Relaxed structures from a DFT study of an O vacancy in amorphous In-Ga-Zn oxide (In:Ga:Zn = 2:3:1)

They can include metastable forms and reference structures, such as a clean host or a free molecule. Learned potentials proposed many of the starting structures, and made any amorphous part.

A periodic cell (Ga36In24O101Zn12, charge +2), relaxed in r2SCAN:
173
Lattice="12.9451 0 0 0 12.9451 0 0 0 12.9451" pbc="T T T"
Ga 3.5 9.22 0.062
In 0.046 3.483 0.192
In 2.883 5.704 0.215
O 0.185 1.287 0.305
O 10.257 9.156 0.345
O 11.961 5.294 0.431
In 7.769 0.243 0.628
O 5.673 0.297 0.636
O 0.745 11.604 0.569
O 7.154 3.442 0.663
Ga 12.763 6.911 0.661
O 9.367 1.729 0.905
O 1.954 3.891 0.898
O 6.461 6.475 0.851
O 6.915 9.287 1.41
In 1.738 0.541 1.514
O 1.494 6.907 1.517
O 0.104 9.272 1.454
In 8.155 7.6 1.603
In 11.254 1.098 1.698
Zn 5.617 3.789 1.653
O 4.168 5.063 1.766
O 8.891 5.464 1.871
O 3.203 9.42 1.946
Ga 8.206 2.734 2.011
O 11.885 3.059 2.029
Ga 10.981 8.923 2.035
O 8.496 11.761 1.973
O 11.683 7.186 2.19
In 10.897 5.077 2.318
Ga 12.928 11.107 2.275
Ga 2.898 3.659 2.479
Ga 1.566 8.654 2.534
Ga 7.203 10.598 2.646
O 11.172 10.702 2.555
In 5.309 0.573 2.707
O 7.263 1.3 2.662
Zn 5.458 6.282 2.699
O 4.482 2.634 2.801
O 3.219 12.645 2.781
O 12.88 12.934 2.788
O 9.43 8.49 2.983
Ga 3.777 10.841 3.025
O 5.551 11.366 3.034
O 1.821 2.113 3.066
Zn 0.762 6.016 3.307
O 9.138 3.459 3.432
O 6.513 4.213 3.535
O 1.231 10.393 3.454
Zn 0.106 3.101 3.64
O 10.542 0.751 3.696
Ga 8.177 5.183 3.668
O 7.178 6.799 3.652
In 9.754 11.732 3.721
O 2.135 4.721 3.812
O 12.261 4.886 3.931
O 1.231 7.721 4.097
O 8.179 10.511 4.248
O 4.484 6.706 4.371
O 9.743 5.955 4.545
Ga 12.382 0.168 4.645
Ga 5.453 3.109 4.614
Ga 9.716 7.81 4.649
In 2.71 1.055 4.67
O 4.85 1.143 4.836
In 9.299 1.983 4.898
O 3.443 10.611 4.902
Ga 3.261 5.533 5.007
O 12.709 1.903 5.15
O 11.292 8.723 5.177
Ga 1.593 10.824 5.204
O 11.345 11.719 5.273
O 1.242 12.607 5.313
O 6.046 9.074 5.428
O 8.202 0.308 5.464
Ga 0.098 8.088 5.479
O 4.245 4.072 5.64
In 6.158 7.015 5.585
In 11.249 5.059 5.861
Ga 7.637 9.96 5.878
O 8.48 8.15 6.016
O 6.681 2.739 6.08
Ga 4.813 10.235 6.055
O 10.046 3.364 6.201
In 6.258 0.667 6.383
O 12.634 6.63 6.439
O 0.815 9.631 6.407
O 6.228 11.434 6.386
O 2.45 6.156 6.545
O 2.433 2.033 6.619
Ga 0.552 2.379 6.746
O 7.379 5.552 6.653
In 11.333 10.228 6.701
O 0.06 4.113 6.8
O 9.058 10.693 7.037
Ga 8.796 12.568 7.093
O 10.242 0.684 7.36
Zn 3.501 3.684 7.419
Ga 8.544 6.808 7.396
Ga 6.788 3.984 7.465
Ga 0.921 5.583 7.529
O 10.196 6.077 7.552
O 5.376 7.273 7.625
O 4.299 10.062 7.826
Zn 2.856 0.602 7.931
Zn 3.584 6.841 7.889
O 4.853 0.516 8.009
In 9.978 2.648 8.126
O 0.136 1.444 8.246
O 2.07 11.837 8.175
O 7.479 0.144 8.291
O 11.012 8.788 8.313
O 5.183 4.198 8.426
In 2.24 9.792 8.372
Zn 5.559 11.565 8.357
O 11.855 11.33 8.528
O 2.221 4.572 8.647
O 8.011 3.203 8.676
Ga 11.363 6.909 8.71
O 7.964 7.851 8.776
Zn 0.433 12.527 8.786
O 0.189 6.488 9.011
In 8.938 9.648 9.036
O 11.269 3.963 9.14
Zn 10.626 12.741 9.091
In 5.932 8.503 9.175
O 2.966 7.992 9.267
O 6.871 10.423 9.27
O 0.608 9.351 9.595
Ga 4.946 1.266 9.742
O 3.139 1.567 9.731
Ga 11.837 9.897 9.784
O 10.529 1.446 9.976
In 12.432 2.385 9.997
O 9.457 11.518 10.013
Ga 5.242 4.396 10.295
In 7.525 12.309 10.316
O 5.901 2.641 10.527
Ga 7.76 2.701 10.466
Ga 2.123 4.487 10.464
O 10.703 6.422 10.476
In 1.281 7.612 10.536
O 0.517 0.344 10.697
Ga 10.575 4.601 10.744
O 10.242 9.218 10.693
O 5.365 12.669 10.673
O 1.203 2.993 11.136
Ga 2.071 1.31 11.191
O 8.863 3.989 11.24
O 6.332 5.587 11.166
O 3.748 4.547 11.3
O 6.142 8.532 11.256
O 8.11 1.135 11.389
O 12.168 10.824 11.51
O 1.446 5.827 11.575
O 11.408 3.207 11.76
Zn 10.031 1.667 11.905
Ga 10.426 7.763 11.855
O 1.956 9.165 12.04
O 12.44 7.967 12.095
Ga 5.707 7.027 12.185
In 9.933 10.895 12.179
O 7.83 11.4 12.243
Ga 12.659 12.594 12.241
Ga 4.562 12.464 12.373
O 2.959 0.5 12.583
O 8.93 6.994 12.602
Ga 0.326 9.749 12.592
Zn 6.514 9.963 12.559
In 7.931 5.172 12.72
O 4 7.453 12.726
O 4.604 10.642 12.659
O 10.861 12.805 12.761

A periodic cell (Ga36In24O101Zn12, charge +2), relaxed in HSE06:
173
Lattice="12.9451 0 0 0 12.9451 0 0 0 12.9451" pbc="T T T"
Ga 3.491 9.211 0.045
In 0.043 3.469 0.203
In 2.877 5.707 0.216
O 0.182 1.288 0.323
O 10.262 9.177 0.327
O 12.002 5.289 0.442
In 7.754 0.235 0.636
O 5.662 0.272 0.624
Ga 12.776 6.919 0.647
O 0.742 11.611 0.562
O 7.172 3.458 0.682
O 9.361 1.708 0.911
O 1.941 3.908 0.905
O 6.482 6.455 0.874
O 0.105 9.273 1.426
O 6.939 9.279 1.434
In 1.73 0.535 1.516
O 1.498 6.917 1.506
In 8.146 7.577 1.637
In 11.246 1.097 1.7
Zn 5.618 3.768 1.659
O 4.171 5.058 1.752
O 8.916 5.432 1.897
O 3.196 9.426 1.923
Ga 8.21 2.716 2.019
O 11.864 3.053 2.026
Ga 10.97 8.916 2.013
O 8.497 11.767 1.977
O 11.684 7.194 2.161
In 10.922 5.099 2.293
Ga 12.923 11.101 2.251
Ga 2.897 3.667 2.475
Ga 1.561 8.661 2.513
O 7.226 1.29 2.609
O 11.18 10.679 2.559
In 5.288 0.574 2.688
Zn 5.465 6.232 2.743
Ga 7.209 10.607 2.651
O 4.468 2.63 2.796
O 3.219 12.646 2.753
O 12.863 12.927 2.776
O 9.44 8.468 2.985
Ga 3.781 10.845 2.989
O 5.551 11.372 3.007
O 1.819 2.114 3.067
Zn 0.78 6.022 3.313
O 1.224 10.395 3.422
O 9.089 3.418 3.473
Zn 0.086 3.089 3.636
O 6.488 4.222 3.552
O 10.532 0.735 3.69
Ga 8.191 5.157 3.679
O 7.201 6.778 3.662
In 9.776 11.715 3.7
O 2.161 4.744 3.806
O 12.261 4.888 3.907
O 1.215 7.744 4.079
O 8.196 10.524 4.245
O 4.52 6.682 4.424
Ga 12.402 0.153 4.636
Ga 5.44 3.106 4.625
O 9.743 5.949 4.574
In 2.705 1.077 4.672
Ga 9.715 7.803 4.657
O 4.838 1.139 4.823
O 3.444 10.596 4.847
In 9.351 1.964 4.928
Ga 3.276 5.52 5.028
O 12.706 1.886 5.15
O 11.279 8.72 5.205
Ga 1.603 10.815 5.163
O 11.347 11.721 5.269
O 1.264 12.599 5.279
O 6.051 9.091 5.402
O 8.174 0.356 5.493
Ga 0.092 8.104 5.469
O 4.205 4.032 5.642
In 6.203 7.045 5.591
In 11.273 5.064 5.851
Ga 7.632 9.979 5.868
O 8.463 8.146 6.018
Ga 4.809 10.25 6.011
O 6.625 2.745 6.115
O 10.09 3.355 6.209
In 6.231 0.674 6.383
O 12.679 6.617 6.394
O 0.807 9.653 6.378
O 6.232 11.44 6.363
O 2.41 2.014 6.618
O 2.496 6.134 6.584
Ga 0.541 2.38 6.749
O 7.371 5.564 6.685
In 11.339 10.242 6.699
O 0.072 4.119 6.78
O 9.048 10.7 7.034
Ga 8.754 12.571 7.099
O 10.189 0.691 7.38
Zn 3.488 3.71 7.44
Ga 8.573 6.799 7.389
Ga 6.777 3.99 7.484
Ga 0.93 5.584 7.529
O 10.23 6.092 7.534
O 5.429 7.356 7.645
O 4.222 10.138 7.739
Zn 3.623 6.96 7.849
Zn 2.858 0.602 7.94
O 4.848 0.51 8.007
In 9.985 2.657 8.132
O 2.031 11.87 8.225
O 7.441 0.1 8.313
O 0.091 1.47 8.251
O 11.016 8.804 8.309
Zn 5.566 11.525 8.333
O 5.182 4.237 8.444
In 2.223 9.84 8.374
O 11.83 11.342 8.528
O 8.017 3.197 8.672
O 2.169 4.524 8.661
Ga 11.355 6.92 8.727
O 8.061 7.825 8.807
Zn 0.395 12.559 8.799
O 0.181 6.508 8.991
In 8.967 9.662 9.017
Zn 10.593 12.753 9.1
O 11.259 3.962 9.153
O 2.932 8.039 9.233
In 6.069 8.427 9.249
O 6.883 10.381 9.262
O 0.598 9.366 9.593
Ga 4.949 1.244 9.74
O 3.149 1.559 9.747
Ga 11.835 9.911 9.782
O 10.53 1.461 9.983
In 12.425 2.4 10.011
O 9.441 11.516 10.02
Ga 5.239 4.385 10.313
In 7.513 12.293 10.33
O 5.905 2.632 10.5
Ga 7.763 2.693 10.46
Ga 2.121 4.483 10.473
O 10.695 6.421 10.481
In 1.283 7.622 10.503
O 0.5 0.366 10.712
Ga 10.564 4.6 10.748
O 10.246 9.225 10.686
O 5.366 12.655 10.674
O 1.196 2.992 11.145
Ga 2.068 1.311 11.192
O 8.852 3.995 11.237
O 6.323 5.579 11.19
O 3.743 4.531 11.307
O 6.188 8.497 11.303
O 8.105 1.129 11.381
O 12.168 10.832 11.507
O 1.477 5.857 11.554
O 11.404 3.218 11.768
Zn 10.024 1.663 11.909
Ga 10.42 7.774 11.855
O 1.952 9.16 12.025
O 12.433 7.964 12.084
Ga 5.71 7.006 12.227
In 9.935 10.903 12.167
O 7.837 11.4 12.249
Ga 12.658 12.598 12.247
Ga 4.549 12.448 12.365
O 2.948 0.486 12.578
Ga 0.32 9.741 12.569
Zn 6.522 9.959 12.591
O 4.603 10.624 12.64
In 7.942 5.169 12.731
O 8.965 6.973 12.651
O 4.004 7.446 12.732
O 10.864 12.8 12.766

A periodic cell (Ga36In24O101Zn12, charge +2), relaxed in r2SCAN:
173
Lattice="12.9451 0 0 0 12.9451 0 0 0 12.9451" pbc="T T T"
Ga 3.417 9.189 0.051
Ga 0.129 6.668 0.175
O 10.159 9.286 0.243
O 0.351 1.264 0.322
In 12.912 3.443 0.267
In 2.958 5.674 0.317
O 5.658 0.092 0.515
In 7.743 0.266 0.628
O 7.083 3.42 0.571
O 0.606 11.426 0.593
O 11.954 5.401 0.777
O 9.329 1.786 0.942
O 6.479 6.442 0.925
Zn 5.289 3.249 0.958
O 1.76 4.051 1.064
O 6.99 9.264 1.416
In 1.972 0.737 1.537
O 1.458 6.899 1.482
O 12.728 9.022 1.485
O 3.935 2.115 1.679
O 4.26 4.775 1.704
In 8.161 7.547 1.687
In 11.153 1.013 1.764
O 8.887 5.284 1.887
Ga 10.879 9.261 1.898
O 3.02 9.412 1.889
Ga 8.08 2.811 2.032
O 11.878 2.943 2.086
O 8.375 11.848 2.088
Ga 12.861 11.261 2.324
In 5.196 0.527 2.547
O 7.093 1.348 2.472
Ga 2.895 3.532 2.463
In 10.817 4.777 2.488
Ga 1.378 8.621 2.512
O 11.05 10.973 2.485
Zn 5.569 5.912 2.717
Ga 7.162 10.58 2.658
O 12.875 0.098 2.814
O 9.896 8.042 2.804
O 3.163 12.518 2.835
Ga 3.746 10.72 3
O 5.506 11.314 3.07
Zn 0.919 5.842 3.21
O 1.862 2.081 3.27
O 0.975 10.287 3.436
O 9.084 3.381 3.516
O 6.528 4.201 3.511
Zn 0.144 2.993 3.717
O 7.309 6.798 3.658
O 10.481 0.791 3.767
O 2.321 4.671 3.84
Ga 8.208 5.147 3.751
O 12.342 4.837 3.939
In 9.588 11.843 3.855
O 1.053 7.606 4.017
O 8.31 10.202 4.131
O 4.604 6.511 4.34
O 4.909 1.58 4.448
O 9.84 5.868 4.544
Ga 9.777 7.749 4.637
Ga 12.356 0.154 4.684
O 3.318 10.205 4.749
In 2.814 0.849 4.795
Ga 5.658 3.273 4.811
In 9.254 1.953 5.067
Ga 3.352 5.456 5.135
Ga 1.562 10.728 5.128
O 12.604 1.88 5.239
O 11.294 8.683 5.197
O 11.264 11.726 5.276
O 1.161 12.494 5.318
O 8.084 0.239 5.352
O 5.947 9.152 5.394
Ga 0.101 8.031 5.508
In 6.143 7.104 5.589
Ga 7.62 9.871 5.802
O 4.383 4.081 5.866
In 11.337 5 5.93
Ga 4.752 10.559 5.918
O 8.465 8.062 5.957
O 4.098 12.489 6.003
O 6.852 2.704 6.15
In 5.974 0.651 6.217
O 10.077 3.363 6.278
O 6.473 11.389 6.338
O 0.79 9.594 6.391
O 12.649 6.612 6.536
O 7.371 5.505 6.617
O 2.487 6.226 6.562
O 2.379 1.94 6.651
In 11.359 10.234 6.68
Ga 0.557 2.321 6.789
O 0.155 4.091 6.861
O 9.041 10.644 7.005
Ga 8.48 12.472 7.061
O 9.872 0.684 7.367
Ga 8.557 6.734 7.363
Ga 6.762 3.987 7.546
O 10.226 6.053 7.544
Zn 3.663 3.288 7.591
Ga 1.017 5.573 7.562
Zn 3.157 0.312 7.672
O 5.412 7.249 7.655
O 4.363 10.167 7.73
O 4.816 1.467 7.895
Zn 3.69 6.571 8.04
O 12.858 1.416 8.234
In 9.911 2.64 8.195
O 11.082 8.781 8.285
In 2.375 9.803 8.347
Zn 5.793 11.366 8.285
O 7.149 12.926 8.31
O 2.164 11.858 8.444
O 5.203 4.353 8.54
O 11.871 11.368 8.494
O 2.377 4.689 8.739
Ga 11.413 6.904 8.677
O 7.952 3.188 8.77
O 8.048 7.776 8.765
Zn 0.486 12.577 8.786
In 8.977 9.623 8.98
Zn 10.603 12.77 8.98
O 0.227 6.434 9.074
O 11.245 3.954 9.159
In 6.032 8.362 9.245
O 3.07 7.97 9.27
O 6.951 10.284 9.383
O 0.682 9.374 9.519
Ga 4.894 1.384 9.742
Ga 11.904 9.914 9.727
O 3.109 1.721 9.842
O 9.415 11.571 9.944
O 10.489 1.438 10.001
In 12.389 2.373 10.036
Ga 5.198 4.445 10.39
In 7.474 12.309 10.351
Ga 2.075 4.493 10.531
O 10.674 6.434 10.45
In 1.358 7.656 10.453
O 5.299 12.681 10.523
Ga 7.685 2.732 10.564
O 10.26 9.239 10.626
O 0.451 0.394 10.712
O 5.833 2.7 10.704
Ga 10.518 4.625 10.714
Ga 2.031 1.302 11.214
O 1.137 3.041 11.198
O 6.308 5.61 11.248
O 8.842 4.007 11.271
O 6.22 8.478 11.32
O 8.074 1.138 11.416
O 3.683 4.617 11.414
O 12.163 10.832 11.456
O 1.35 5.909 11.728
O 11.374 3.29 11.813
Ga 10.37 7.795 11.814
Zn 10.001 1.699 11.936
O 12.348 7.952 12.013
In 9.95 10.99 12.01
O 1.82 9.048 12.125
Ga 4.512 12.358 12.228
Ga 5.718 7.04 12.289
O 7.846 11.412 12.255
Ga 12.707 12.591 12.285
O 2.884 0.289 12.498
Ga 0.179 9.696 12.647
Zn 6.547 9.953 12.568
O 4.578 10.535 12.562
O 8.981 6.976 12.689
In 7.928 5.175 12.761
O 3.989 7.432 12.77
O 10.897 12.87 12.764

A periodic cell (Ga36In24O101Zn12, charge +2), relaxed in HSE06:
173
Lattice="12.9451 0 0 0 12.9451 0 0 0 12.9451" pbc="T T T"
Ga 3.408 9.18 0.04
Ga 0.136 6.651 0.152
O 10.169 9.291 0.226
O 0.433 1.262 0.3
In 12.918 3.419 0.256
In 2.945 5.666 0.298
O 5.655 0.046 0.539
In 7.729 0.247 0.635
O 7.092 3.45 0.589
O 0.593 11.407 0.581
O 11.974 5.377 0.76
O 9.311 1.756 0.938
O 6.494 6.434 0.944
Zn 5.3 3.264 0.983
O 1.757 4.05 1.057
O 7.003 9.267 1.439
In 2.029 0.771 1.526
O 1.456 6.894 1.458
O 12.72 9.004 1.463
O 3.939 2.122 1.69
O 4.252 4.788 1.693
In 8.16 7.548 1.686
In 11.109 0.999 1.784
O 8.913 5.273 1.883
Ga 10.882 9.245 1.881
O 3.017 9.411 1.875
Ga 8.087 2.793 2.019
O 11.863 2.913 2.054
O 8.36 11.853 2.109
Ga 12.856 11.274 2.304
O 7.066 1.356 2.439
In 10.83 4.756 2.446
Ga 2.892 3.551 2.459
Ga 1.368 8.621 2.481
O 11.054 10.949 2.483
In 5.195 0.521 2.56
Zn 5.568 5.903 2.741
Ga 7.149 10.586 2.678
O 12.829 0.102 2.806
O 9.877 8.056 2.799
O 3.163 12.527 2.826
Ga 3.726 10.723 2.99
O 5.488 11.309 3.069
Zn 0.918 5.843 3.213
O 1.867 2.091 3.265
O 0.985 10.299 3.389
O 9.069 3.361 3.507
O 6.522 4.212 3.544
Zn 0.121 2.963 3.699
Ga 8.22 5.134 3.73
O 7.337 6.795 3.653
O 10.437 0.772 3.771
O 2.346 4.703 3.832
In 9.608 11.808 3.843
O 12.328 4.816 3.898
O 1.018 7.62 3.983
O 8.296 10.221 4.148
O 4.912 1.58 4.446
O 4.642 6.505 4.392
O 9.828 5.861 4.551
Ga 9.74 7.735 4.628
Ga 12.359 0.136 4.682
O 3.3 10.214 4.736
In 2.808 0.858 4.788
Ga 5.649 3.272 4.831
In 9.244 1.949 5.065
Ga 1.538 10.714 5.098
O 12.599 1.859 5.23
Ga 3.372 5.448 5.15
O 11.243 8.664 5.205
O 11.256 11.72 5.272
O 1.163 12.483 5.289
O 8.042 0.281 5.391
O 5.936 9.168 5.394
Ga 0.056 8.027 5.472
In 6.201 7.13 5.584
Ga 7.601 9.894 5.811
O 4.353 4.053 5.871
In 11.342 4.994 5.906
Ga 4.73 10.579 5.902
O 8.429 8.053 5.96
O 4.088 12.509 5.979
In 5.954 0.662 6.238
O 6.821 2.711 6.179
O 10.087 3.347 6.267
O 0.688 9.614 6.322
O 6.449 11.4 6.337
O 12.681 6.58 6.476
O 2.362 1.922 6.635
O 2.513 6.221 6.587
O 7.363 5.517 6.66
In 11.403 10.227 6.666
Ga 0.549 2.32 6.78
O 0.148 4.088 6.814
O 9.02 10.651 7.005
Ga 8.467 12.482 7.066
O 9.859 0.684 7.379
Ga 8.585 6.72 7.358
O 10.259 6.06 7.52
Zn 3.158 0.31 7.643
Zn 3.629 3.314 7.623
Ga 6.761 3.985 7.568
Ga 1.018 5.549 7.555
O 5.498 7.344 7.687
O 4.308 10.228 7.698
O 4.8 1.442 7.927
Zn 3.702 6.886 7.902
O 12.854 1.437 8.236
In 9.919 2.637 8.184
O 11.097 8.792 8.28
Zn 5.826 11.292 8.28
O 7.147 12.887 8.333
In 2.422 9.904 8.503
O 11.87 11.373 8.488
O 2.17 11.924 8.529
O 5.213 4.34 8.556
O 2.266 4.555 8.719
Ga 11.404 6.909 8.685
O 7.973 3.184 8.77
O 8.171 7.746 8.803
Zn 0.462 12.602 8.801
O 0.226 6.463 9.034
In 9.018 9.641 8.958
Zn 10.59 12.771 8.98
O 11.235 3.943 9.164
O 3.049 8.035 9.298
In 6.205 8.265 9.343
O 6.987 10.236 9.389
O 0.682 9.391 9.531
Ga 11.905 9.929 9.724
Ga 4.889 1.381 9.772
O 3.134 1.785 9.939
O 10.499 1.442 9.997
In 12.387 2.379 10.036
O 9.419 11.568 9.956
Ga 5.2 4.44 10.394
In 1.332 7.648 10.436
In 7.48 12.305 10.357
Ga 2.077 4.451 10.515
O 10.683 6.423 10.451
O 5.316 12.683 10.548
Ga 7.697 2.729 10.559
O 10.271 9.24 10.616
O 0.444 0.401 10.723
O 5.853 2.705 10.705
Ga 10.514 4.613 10.716
O 1.11 3.039 11.213
Ga 2.017 1.301 11.252
O 8.833 4.021 11.268
O 6.297 5.621 11.254
O 8.079 1.135 11.41
O 3.675 4.635 11.394
O 6.27 8.451 11.382
O 12.156 10.836 11.454
O 1.352 5.909 11.7
O 11.366 3.282 11.816
Ga 10.37 7.795 11.802
Zn 10.006 1.68 11.931
O 12.346 7.939 12.005
In 9.963 10.989 12.003
O 1.814 9.041 12.11
Ga 4.519 12.34 12.233
Ga 5.71 7.023 12.329
O 7.865 11.416 12.256
Ga 12.72 12.594 12.298
O 2.899 0.266 12.504
O 4.577 10.511 12.535
Ga 0.172 9.686 12.633
Zn 6.557 9.961 12.599
O 8.997 6.971 12.702
In 7.935 5.183 12.759
O 3.987 7.424 12.782
O 10.919 12.873 12.786

A periodic cell (Ga36In24O101Zn12, charge +2), relaxed in r2SCAN:
173
Lattice="12.9451 0 0 0 12.9451 0 0 0 12.9451" pbc="T T T"
Ga 3.499 9.261 0.075
O 0.139 1.304 0.333
In 0.005 3.486 0.269
O 10.029 8.822 0.33
O 5.741 0.164 0.379
In 2.893 5.802 0.439
In 7.84 0.219 0.502
O 7.192 3.504 0.5
O 12.047 5.321 0.6
O 0.763 11.625 0.563
O 6.761 6.542 0.673
O 9.407 1.782 0.769
Ga 12.874 6.917 0.754
O 1.807 4.037 1.068
Zn 5.465 3.618 1.169
O 0.132 9.278 1.439
In 1.76 0.557 1.479
O 6.817 9.321 1.482
In 11.213 1.068 1.68
O 1.548 6.954 1.738
O 4.19 2.348 1.788
O 4.248 5.011 1.787
O 8.979 5.6 1.791
Ga 8.175 2.743 1.868
In 8.02 7.676 1.878
O 3.11 9.477 1.937
O 8.477 11.757 1.925
Ga 10.926 8.832 2.004
O 11.841 3.044 2.097
Ga 12.86 11.089 2.244
O 11.769 7.219 2.289
In 5.233 0.615 2.379
O 7.234 1.287 2.417
Ga 2.89 3.501 2.445
In 10.969 5.146 2.402
O 11.089 10.634 2.431
Ga 7.146 10.693 2.645
Ga 1.505 8.668 2.684
O 3.171 12.601 2.756
O 12.823 12.904 2.78
Zn 5.443 6.007 2.88
Ga 3.788 10.843 2.989
O 5.522 11.473 3.021
O 9.474 8.419 3.119
O 1.838 2.021 3.168
O 6.49 4.169 3.241
O 9.083 3.436 3.332
Ga 8.205 5.136 3.519
Zn 0.95 5.927 3.452
O 1.012 10.322 3.543
Zn 0.129 3.026 3.632
O 10.425 0.741 3.651
O 7.14 6.699 3.669
In 9.726 11.698 3.667
O 2.31 4.579 3.894
O 12.353 4.872 4.048
O 8.161 10.446 4.193
O 1.212 7.662 4.293
O 4.966 1.487 4.369
O 9.768 5.844 4.484
O 4.486 6.603 4.48
Ga 12.379 0.162 4.623
Ga 5.743 3.173 4.551
In 2.859 0.915 4.77
In 9.1 1.925 4.844
Ga 9.757 7.697 4.773
O 3.367 10.429 4.781
Ga 3.407 5.323 5.15
O 12.584 1.904 5.165
Ga 1.579 10.829 5.206
O 11.31 11.702 5.19
O 8.076 0.181 5.417
O 11.306 8.582 5.377
O 5.944 9.046 5.363
O 1.187 12.601 5.355
O 7.109 2.635 5.716
O 4.633 4.039 5.737
In 6.12 7.009 5.689
Ga 0.147 8.122 5.688
In 11.155 4.819 5.841
Ga 7.565 9.88 5.807
O 8.354 7.984 6.015
Ga 4.743 10.317 5.987
In 6.017 0.584 6.102
O 9.998 3.172 6.226
O 6.301 11.329 6.316
O 4.036 12.806 6.295
O 0.852 9.69 6.485
O 2.379 2.113 6.61
Ga 0.53 2.359 6.703
O 2.614 5.787 6.73
In 11.239 10.34 6.692
O 0.031 4.135 6.811
O 7.249 5.341 6.786
O 8.968 10.626 7.004
O 12.842 6.904 7.103
Ga 8.508 12.471 7.096
Ga 6.862 3.559 7.311
O 10.213 6.123 7.295
Zn 3.771 3.307 7.407
Ga 8.451 6.619 7.422
O 9.946 0.53 7.536
Ga 1.018 5.474 7.537
O 5.38 7.274 7.673
Zn 2.888 0.312 7.754
O 5.437 2.184 7.769
O 4.252 10.133 7.762
O 12.913 1.499 8.204
In 9.972 2.524 8.199
Zn 3.723 6.467 8.249
O 10.904 8.907 8.219
Ga 11.394 7.106 8.331
Zn 5.678 11.376 8.29
O 7.084 12.902 8.266
In 2.258 9.714 8.412
O 11.846 11.342 8.55
O 1.994 11.754 8.502
O 7.981 3.052 8.678
O 4.164 4.608 8.836
Zn 0.364 12.614 8.79
O 8.074 7.669 8.86
In 8.95 9.566 9.017
O 11.141 3.998 9.101
Zn 10.565 12.697 9.216
O 1.353 5.548 9.32
O 3.032 7.952 9.326
In 6.031 8.338 9.259
O 6.924 10.26 9.286
O 3.214 1.412 9.438
O 0.484 8.994 9.41
Ga 5.067 1.447 9.484
Ga 11.888 9.892 9.767
In 12.429 2.498 9.999
O 9.402 11.429 10.022
O 10.602 1.426 10.088
O 11.473 6.581 10.071
In 7.484 12.232 10.319
Ga 5.029 4.491 10.446
O 5.323 12.732 10.368
Ga 7.633 2.707 10.491
O 5.788 2.784 10.561
In 1.345 7.537 10.591
O 0.471 0.409 10.687
Ga 2.043 4.634 10.745
Ga 10.626 4.882 10.699
O 10.323 9.182 10.69
Ga 2.143 1.249 10.951
O 1.322 2.959 11.011
O 6.282 5.643 11.108
O 8.908 3.812 11.195
O 8.02 1.091 11.315
O 6.233 8.524 11.305
O 12.257 10.786 11.463
O 3.651 4.617 11.634
O 11.518 3.449 11.69
Ga 10.728 7.682 11.695
Zn 9.938 2.07 11.831
O 9.752 6.15 11.847
O 1.37 5.957 11.932
O 2.011 9.198 11.962
Ga 4.546 12.465 12.121
Ga 5.715 7.042 12.203
O 12.534 7.994 12.193
In 9.939 10.753 12.23
O 7.855 11.316 12.227
Ga 12.638 12.609 12.231
O 2.946 0.45 12.394
O 4.594 10.651 12.54
In 8.086 5.203 12.631
Ga 0.427 9.797 12.612
Zn 6.486 9.975 12.601
O 4.069 7.5 12.867
O 10.882 12.595 12.888
